Relaxed structures: F-43m InP(110) on Fddd Ag2SO4(011)

2 cells of InP(110) on 1 of Ag2SO4(011), with [001] along [100]; the film is strained by −1.9% and −2.7% in the plane and +1.8% along its normal. The learned potential PET-MAD placed the film on the substrate, for up to three pairs of terminations. DFT then relaxed up to 6 Å on each side of the interface, with the rest of the substrate held and the rest of the film rigid, and the same atoms of each slab alone.

The interface (20 Ag, 22 In, 40 O, 22 P and 10 S atoms), relaxed in r2SCAN+rVV10:
114
Lattice="5.7743 0 0 0 8.098 0 0 0 56" pbc="T T F"
O 3.51 0.457 7.099
O 3.679 4.506 7.097
Ag 1.54 1.268 7.468
Ag 5.655 5.317 7.463
O 5.27 1.856 8.04
O 1.922 5.903 8.047
S 4.416 0.644 8.242
S 2.78 4.694 8.245
O 1.896 3.509 8.401
O 5.301 7.558 8.393
O 3.641 0.815 9.513
O 3.562 4.867 9.512
Ag 5.603 3.493 9.767
Ag 1.594 7.54 9.768
Ag 2.846 2.67 10.765
Ag 4.365 6.719 10.764
O 0.85 1.332 11.059
O 0.593 5.382 11.06
O 4.93 2.666 12.136
O 2.288 6.715 12.136
S 0 1.453 12.274
S 1.444 5.502 12.274
O 4.93 0.24 12.411
O 2.288 4.29 12.411
O 0.844 1.578 13.488
O 0.6 5.627 13.488
Ag 2.887 0.299 13.707
Ag 4.331 4.348 13.707
Ag 1.444 3.473 14.795
Ag 0 7.522 14.795
O 3.487 2.194 15.015
O 3.731 6.243 15.015
O 5.175 3.531 16.091
O 2.043 7.58 16.091
S 4.331 2.318 16.229
S 2.887 6.367 16.229
O 5.175 1.106 16.367
O 2.043 5.155 16.367
O 3.487 2.443 17.443
O 3.731 6.492 17.443
Ag 1.444 1.164 17.663
Ag 0 5.213 17.663
Ag 4.331 0.289 18.75
Ag 2.887 4.338 18.75
O 0.844 3.059 18.97
O 0.6 7.108 18.97
O 2.288 0.347 20.047
O 4.93 4.396 20.047
S 0 3.184 20.184
S 1.444 7.233 20.184
O 4.93 1.971 20.322
O 2.288 6.02 20.322
O 0.865 3.302 21.388
O 0.586 7.346 21.397
Ag 2.971 2.026 21.734
Ag 4.24 6.102 21.651
Ag 0.278 1.158 22.687
Ag 1.33 5.206 22.701
O 3.915 8.057 23.081
O 3.067 3.737 23.407
O 4.91 5.256 23.82
O 5.22 2.86 24.075
O 2.103 1.085 24.235
S 4.262 3.967 24.236
O 2.207 6.747 24.227
S 2.966 7.996 24.223
O 3.817 8.024 25.512
O 3.934 4.106 25.681
Ag 5.683 6.425 25.687
Ag 5.607 1.359 25.868
P 1.42 6.085 27.446
P 1.45 1.965 27.453
In 2.808 4.035 27.554
In 2.897 8.064 27.666
In 0.169 2.017 29.619
P 4.399 4.018 29.552
In 0.154 6.027 29.619
P 4.464 8.073 29.63
P 1.539 2.011 31.748
In 3.048 4.025 31.714
P 1.538 6.04 31.742
In 3.021 8.074 31.73
In 0.138 2 33.851
P 4.422 4.025 33.851
In 0.138 6.049 33.851
P 4.422 8.074 33.851
P 1.534 2.001 35.969
In 3.025 4.024 35.97
P 1.534 6.05 35.969
In 3.025 8.073 35.97
In 0.138 2 38.088
P 4.422 4.025 38.088
In 0.138 6.049 38.088
P 4.422 8.074 38.088
P 1.534 2.001 40.207
In 3.025 4.024 40.207
P 1.534 6.05 40.207
In 3.025 8.073 40.207
In 0.138 2 42.326
P 4.422 4.025 42.326
In 0.138 6.049 42.326
P 4.422 8.074 42.326
In 3.002 4.027 44.407
In 3.002 8.077 44.407
P 1.502 2.003 44.468
P 1.502 6.052 44.468
P 4.414 4.027 46.527
P 4.414 8.076 46.527
In 0.131 2.002 46.643
In 0.131 6.051 46.643
In 2.604 4.03 48.244
In 2.604 8.079 48.244
P 1.336 2.005 48.92
P 1.336 6.054 48.92

The strained slab of F-43m InP(110) alone (22 In and 22 P atoms), relaxed in r2SCAN+rVV10:
44
Lattice="5.7743 0 0 0 8.098 0 0 0 35.84" pbc="T T F"
P 1.288 2.027 7.073
P 1.288 6.076 7.073
In 2.562 0.003 7.755
In 2.562 4.052 7.755
In 0.101 2.026 9.347
In 0.101 6.075 9.347
P 4.377 0.002 9.48
P 4.377 4.051 9.48
P 1.459 2.026 11.534
P 1.459 6.075 11.534
In 2.959 0.002 11.596
In 2.959 4.051 11.596
P 4.379 0.001 13.682
In 0.096 2.024 13.683
P 4.379 4.05 13.682
In 0.096 6.073 13.683
In 2.983 0 15.801
P 1.492 2.025 15.801
In 2.983 4.049 15.801
P 1.492 6.074 15.801
P 4.379 0.001 17.92
In 0.096 2.024 17.92
P 4.379 4.05 17.92
In 0.096 6.073 17.92
In 2.983 0 20.039
P 1.492 2.025 20.039
In 2.983 4.049 20.039
P 1.492 6.074 20.039
P 4.379 0.001 22.157
In 0.096 2.024 22.157
P 4.379 4.05 22.157
In 0.096 6.073 22.157
In 2.959 0.003 24.238
In 2.959 4.052 24.238
P 1.46 2.027 24.299
P 1.46 6.076 24.299
P 4.372 0.002 26.358
P 4.372 4.051 26.358
In 0.089 2.026 26.475
In 0.089 6.075 26.475
In 2.562 0.006 28.075
In 2.562 4.055 28.075
P 1.293 2.029 28.751
P 1.293 6.078 28.751
